Relaxed surfaces of Sc3S5Cs (P21/m)

Miller indices refer to the conventional cell with roughly a = 11.1 Å, b = 3.7 Å, c = 11.2 Å, beta = 109.7°. A slab's termination, or an adsorbate's site, needn't be the most stable one. Unless it was free, the lattice is the bulk crystal's, which may come from another functional.

A (100) slab (4 Cs, 20 S and 12 Sc atoms), relaxed in r2SCAN+rVV10:
36
Lattice="3.7424 0 0 0 11.0159 0 0 0 34.6137" pbc="T T F"
S 2.807 4.896 8.335
S 2.807 8.361 8.254
Sc 0.936 6.631 8.428
Cs 2.807 1.242 8.743
Sc 2.807 8.613 10.799
S 0.936 10.3 10.842
Sc 2.807 4.75 10.914
S 0.936 6.686 10.914
S 0.936 3.079 10.993
S 2.807 8.648 13.348
Sc 0.936 10.324 13.375
S 2.807 1.196 13.545
S 2.807 4.779 13.473
Sc 0.936 3.106 13.559
Cs 0.936 6.788 15.605
S 0.936 10.365 15.962
S 0.936 2.923 16.148
Sc 2.807 1.164 16.154
S 2.807 8.092 18.466
Sc 0.936 9.852 18.46
S 2.807 0.651 18.651
Cs 2.807 4.228 19.009
S 0.936 6.236 21.141
Sc 2.807 7.91 21.054
S 0.936 9.819 21.068
Sc 2.807 0.692 21.238
S 0.936 2.368 21.266
S 2.807 7.937 23.621
S 2.807 4.33 23.7
Sc 0.936 6.266 23.7
S 2.807 0.715 23.772
Sc 0.936 2.403 23.814
Cs 0.936 9.774 25.871
Sc 2.807 4.385 26.186
S 0.936 6.12 26.279
S 0.936 2.655 26.36

A (11-3) slab (8 Cs, 40 S and 24 Sc atoms), relaxed in r2SCAN+rVV10:
72
Lattice="11.41 0 0 4.6118 14.184 0 0 0 24.5608" pbc="T T F"
Cs 9.298 9.377 7.67
S 9.733 12.655 7.928
S 6.21 13.8 7.995
S 3.965 6.55 8.08
Cs 7.257 4.746 8.185
S 10.918 4.135 8.275
S 12.158 7.676 8.302
S 6.25 1.593 8.442
S 2.747 2.943 8.367
S 5.237 10.089 8.408
S 9.688 0.417 8.525
Sc 3.918 0.565 8.456
Sc 11.853 1.794 8.506
Sc 1.835 5.413 8.467
S 13.297 11.281 8.46
Sc 3.086 8.824 8.567
Sc 11.92 13.488 8.584
Sc 4.23 12.321 8.716
Cs 7.682 11.505 10.669
Sc 10.597 4.236 10.808
S 9.55 6.543 10.837
Sc 11.835 7.797 10.778
S 3.867 0.674 10.921
Sc 6.15 1.773 10.937
Cs 5.943 7.364 10.946
S 10.836 10.072 10.938
S 11.856 1.911 10.973
Sc 2.817 2.966 10.98
S 12.98 5.349 10.965
S 14.167 8.845 11.023
S 8.487 2.82 11.122
S 5.08 4.028 11.051
Sc 13.165 11.134 11.095
S 11.992 13.583 11.09
Sc 9.728 0.527 11.166
S 4.062 12.407 11.193
S 10.65 4.302 13.439
Sc 9.409 6.595 13.395
S 8.277 8.899 13.367
S 2.647 3.093 13.509
S 11.757 7.723 13.471
Sc 10.584 10.172 13.466
S 9.582 12.461 13.538
S 6.157 1.773 13.595
Sc 4.911 4.156 13.581
S 7.281 5.21 13.588
Sc 12.988 5.349 13.624
S 3.861 6.448 13.639
S 12.914 11.234 13.623
Cs 6.397 13.942 13.614
S 9.587 0.579 13.723
Sc 8.54 2.886 13.753
Sc 11.914 13.509 13.783
Cs 4.657 9.801 13.892
Sc 8.11 8.985 15.844
S 9.45 6.705 16.036
Sc 11.829 7.818 15.977
Sc 9.253 12.482 15.994
Sc 5.893 1.709 16.094
Sc 7.284 5.328 16.055
S 12.888 5.529 16.119
Sc 3.809 6.557 16.105
S 10.453 10.025 16.1
S 4.981 4.179 16.194
S 7.102 11.217 16.153
S 8.22 2.987 16.285
S 11.591 13.63 16.259
Cs 11.88 2.376 16.376
S 3.763 0.572 16.48
S 6.129 7.506 16.565
S 14.016 8.651 16.632
Cs 14.451 11.929 16.891

A (11-2) slab (8 Cs, 40 S and 24 Sc atoms), relaxed in r2SCAN+rVV10:
72
Lattice="11.41 0 0 -5.5707 12.0971 0 0 0 28.3928" pbc="T T F"
Cs -0.265 7.642 7.687
S 2.369 5.658 8.087
S 6.37 8.103 8.634
Sc 4.118 7.166 8.783
S -0.426 10.768 8.806
S 3.043 9.355 9.097
S -3.959 11.778 9.164
Sc 5.467 10.265 9.531
Sc 1.7 11.503 9.701
S 9.686 0.393 9.831
Sc 3.93 0.555 9.841
S 6.229 1.62 10.084
Sc 0.452 1.713 10.108
S 2.753 2.811 10.25
S -0.541 4.023 10.354
Cs 7.338 4.752 10.485
Sc 1.791 5.21 10.454
S 4.037 6.369 11.071
Cs -2.415 8.947 11.13
S 0.706 7.451 11.179
Sc 2.947 8.569 11.673
S 5.286 9.78 11.95
S 1.796 10.946 12.142
S 3.876 0.103 12.26
S 0.443 1.301 12.542
Sc 4.147 12.034 12.459
Sc 6.136 1.201 12.583
Sc 2.811 2.365 12.792
S 8.491 2.167 12.916
Sc -0.788 3.607 12.893
S 5.076 3.383 13.115
S 1.563 4.646 13.233
S -1.861 5.84 13.432
Sc 0.458 7.028 13.627
Cs 5.969 6.64 13.873
S 2.736 8.113 14.105
S -0.579 9.235 14.288
Cs -3.813 10.708 14.52
Sc 1.699 10.32 14.766
S 4.018 11.507 14.961
S 6.164 0.605 15.16
S 2.651 1.868 15.278
Sc 8.516 1.644 15.5
S -0.763 3.084 15.476
Sc 4.916 2.886 15.601
Sc 1.591 4.05 15.81
S 7.285 3.949 15.85
Sc -1.99 5.314 15.934
S 3.851 5.148 16.132
S 0.361 6.402 16.25
S -3.129 7.568 16.443
Sc -0.79 8.779 16.719
S 1.451 9.897 17.214
Cs 4.571 8.401 17.262
S -1.88 10.979 17.322
Sc 5.936 0.041 17.938
Cs 0.389 0.499 17.908
S 8.269 1.228 18.039
S 4.975 2.44 18.142
Sc 7.275 3.538 18.285
S 1.499 3.631 18.309
Sc 3.797 4.696 18.552
S -1.958 4.857 18.562
Sc 0.457 5.845 18.691
Sc 8.1 7.083 18.862
S 6.116 5.57 19.229
S -0.886 7.993 19.296
S 2.583 6.58 19.586
Sc -1.961 10.182 19.61
S -4.213 9.244 19.759
S -0.213 11.69 20.305
Cs 2.422 9.706 20.706

A (013) slab (10 Cs, 50 S and 30 Sc atoms), relaxed in r2SCAN+rVV10:
90
Lattice="10.7788 0 0 -3.2981 15.3793 0 0 0 28.4022" pbc="T T F"
S 0.517 10.841 7.975
Cs 3.199 1.068 8.066
S 1.612 6.171 8.166
Sc 1.146 8.574 8.519
S 2.424 14.077 8.52
S 4.463 4.005 8.882
S 6.429 6.797 8.907
Cs 7.663 9.973 8.916
Sc 3.999 6.481 8.999
S 3.49 9.059 8.954
Sc 2.687 11.664 8.953
S 7.493 1.863 9.433
S 5.18 12.227 9.383
Sc 6.868 4.453 9.501
Sc 4.587 14.653 9.504
S 9.354 4.842 9.703
S 7.108 15.362 9.939
Sc 9.849 2.435 10.214
Sc 0.755 5.717 10.599
S 1.437 3.2 10.778
S 0.318 8.279 10.794
Cs -0.431 13.594 10.755
Sc 3.901 3.704 11.316
S 4.416 1.239 11.411
S 3.268 6.273 11.387
S 2.326 11.425 11.394
Sc 2.795 8.952 11.496
S 6.313 4.217 11.901
Sc 4.816 11.898 11.856
Sc 6.802 1.747 11.966
S 5.249 9.452 11.979
S 4.209 14.525 11.978
Cs 7.893 7.295 12.122
S 7.226 12.554 12.549
Sc 6.738 15.041 12.497
S 9.278 2.198 12.591
S 0.278 5.558 13.196
S 1.46 0.522 13.392
Sc 0.785 3.076 13.351
Cs -0.448 10.803 13.457
Sc 3.935 0.99 13.865
S 3.247 3.569 13.903
S 2.318 8.676 13.922
Sc 2.671 6.201 13.961
S 1.145 13.905 13.976
S 6.336 1.474 14.426
Sc 4.81 9.179 14.441
S 5.162 6.703 14.48
S 4.234 11.811 14.499
Sc 3.546 14.389 14.538
Cs 7.928 4.576 14.945
S 6.021 14.857 15.01
Sc 6.695 12.303 15.051
S 7.203 9.822 15.206
S -1.797 13.181 15.811
Sc 0.743 0.339 15.905
S 0.254 2.825 15.854
Cs -0.413 8.084 16.28
S 3.271 0.854 16.424
S 2.231 5.927 16.423
Sc 0.679 13.632 16.436
Sc 2.665 3.481 16.546
S 1.168 11.162 16.501
Sc 4.686 6.428 16.906
S 5.155 3.954 17.008
S 4.213 9.106 17.015
S 3.065 14.14 16.991
Sc 3.58 11.676 17.086
Cs 7.911 1.785 17.648
S 7.162 7.1 17.608
S 6.044 12.18 17.624
Sc 6.726 9.662 17.803
Sc -2.369 12.944 18.188
S 0.372 0.017 18.463
S -1.874 10.538 18.699
Sc 2.893 0.727 18.899
Sc 0.612 10.926 18.901
S 2.301 3.152 19.019
S -0.012 13.516 18.97
Sc 4.794 3.715 19.449
S 3.991 6.32 19.449
Sc 3.482 8.898 19.403
Cs -0.182 5.407 19.486
S 1.051 8.582 19.495
S 3.018 11.375 19.52
S 5.056 1.302 19.882
Sc 6.335 6.806 19.883
S 5.868 9.209 20.237
Cs 4.282 14.311 20.336
S 6.963 4.538 20.427

A (10-1) slab (4 Cs, 20 S and 12 Sc atoms), relaxed in r2SCAN+rVV10:
36
Lattice="3.7424 0 0 0 12.9008 0 0 0 34.0346" pbc="T T F"
S 2.807 8.427 8.299
Cs 0.936 5.442 8.495
Sc 0.936 9.164 9.711
S 0.936 0.718 11.108
S 2.807 4.058 11.081
S 2.807 10.388 11.192
S 0.936 7.34 11.356
Sc 2.807 1.781 12.359
Sc 0.936 5.048 12.511
Sc 0.936 11.638 12.683
Sc 2.807 8.368 12.897
S 0.936 2.954 13.979
S 2.807 6.073 14.023
S 2.807 12.687 13.982
S 0.936 9.465 14.221
Sc 2.807 3.985 15.559
S 0.936 5.016 16.91
Cs 0.936 12.061 16.892
S 2.807 2.035 17.125
Cs 2.807 7.891 17.142
Sc 0.936 3.066 18.476
S 2.807 10.487 19.813
S 0.936 0.978 20.011
S 2.807 4.097 20.056
S 0.936 7.265 20.052
Sc 0.936 11.584 21.137
Sc 2.807 8.314 21.352
Sc 2.807 2.003 21.524
Sc 0.936 5.27 21.676
S 2.807 12.612 22.678
S 0.936 9.564 22.843
S 2.807 6.333 22.926
S 0.936 2.993 22.953
Sc 2.807 10.788 24.324
Cs 2.807 1.609 25.54
S 0.936 11.525 25.736

A (001) slab (2 Cs, 10 S and 6 Sc atoms), relaxed in r2SCAN+rVV10:
18
Lattice="3.7424 0 0 0 10.7788 0 0 0 27.7847" pbc="T T F"
S 2.797 7.961 8.326
Sc 0.925 8.256 9.783
Cs 2.797 2.72 10.337
S 0.925 10.57 10.825
S 2.797 7.509 11.7
Sc 2.797 9.976 12.482
S 0.925 4.436 12.694
Sc 0.925 6.843 13.425
S 2.797 1.467 13.629
S 0.925 9.301 14.166
Sc 2.797 3.925 14.369
S 2.797 6.333 15.1
Sc 0.925 0.793 15.314
S 0.925 3.259 16.094
S 2.797 0.199 16.97
Cs 0.925 8.048 17.457
Sc 2.797 2.513 18.011
S 0.925 2.811 19.468

A (21-3) slab (10 Cs, 50 S and 30 Sc atoms), relaxed in r2SCAN+rVV10:
90
Lattice="13.1227 0 0 4.0099 12.8202 0 0 0 28.6835" pbc="T T F"
Cs 10.978 9.838 7.094
S 1.878 0.415 7.631
S 12.055 4.094 8.214
Sc 13.59 2.165 8.428
S 9.386 12.293 8.5
Sc 3.754 1.299 8.968
S 12.478 7.681 9.021
S 2.335 3.575 9.099
Sc 13.927 5.665 9.174
S 2.743 7.151 9.379
S 5.804 2.598 9.73
S 12.874 11.301 9.736
Sc 7.149 0.496 9.817
Sc 14.46 9.09 9.944
Cs 6.109 5.846 10.042
S 9.284 1.857 10.307
Cs 6.986 10.465 10.267
S 16.338 10.679 10.382
Sc 11.076 3.675 10.576
S 12.73 1.596 10.681
Sc 14.855 12.598 10.666
S 9.649 5.755 10.767
Sc 11.572 7.347 11.347
S 3.123 0.931 11.361
S 13.131 5.124 11.483
S 10.196 9.426 11.47
Sc 1.668 2.994 11.562
Sc 5.098 2.313 12.145
S 13.608 8.698 12.222
S 6.696 0.191 12.255
S 3.65 4.349 12.269
Sc 12.209 10.771 12.286
Cs 3.852 7.712 12.734
S 7.116 3.687 12.906
Sc 8.751 1.686 12.954
S 14.199 12.361 13.012
S 10.616 3.362 13.182
Sc 8.972 5.408 13.2
S 7.476 7.488 13.285
Cs 4.826 12.072 13.286
Sc 9.466 9.082 13.839
S 0.959 2.701 13.933
S 10.99 6.868 13.944
Sc 12.604 4.754 14.018
S 8.099 11.159 14.019
S 4.582 1.933 14.739
Sc 2.968 4.047 14.665
S 11.484 10.462 14.665
S 14.613 6.099 14.75
Sc 10.117 12.539 14.844
S 8.096 1.313 15.398
Cs 14.756 9.549 15.397
Sc 6.6 3.392 15.484
S 4.956 5.438 15.501
Sc 6.822 7.114 15.73
S 5.384 9.26 15.671
S 8.456 5.114 15.777
Cs 11.721 1.089 15.949
S 11.923 4.451 16.414
S 8.877 8.61 16.429
Sc 7.374 10.85 16.397
S 1.964 0.103 16.461
Sc 10.475 6.487 16.539
Sc 13.905 5.807 17.121
S 2.442 3.677 17.2
S 9.387 12.195 17.214
Sc 4 1.454 17.336
S 12.45 7.869 17.322
S 5.923 3.045 17.917
S 2.843 7.204 18.003
Sc 4.728 9.023 18.017
Sc 4.497 5.125 18.108
S 16.367 10.942 18.302
S 6.288 6.943 18.377
Cs 12.597 11.156 18.416
Cs 9.463 2.954 18.641
Sc 5.123 12.53 18.739
Sc 8.423 8.304 18.866
S 6.708 10.32 18.948
S 9.768 6.202 18.953
S 12.829 1.649 19.305
Sc 1.645 3.136 19.509
S 13.237 5.225 19.585
S 3.095 1.119 19.662
Sc 11.818 7.501 19.716
S 10.196 9.327 20.183
Sc 15.105 6.636 20.255
S 3.518 4.706 20.469
S 13.694 8.386 21.052
Cs 8.605 11.783 21.59
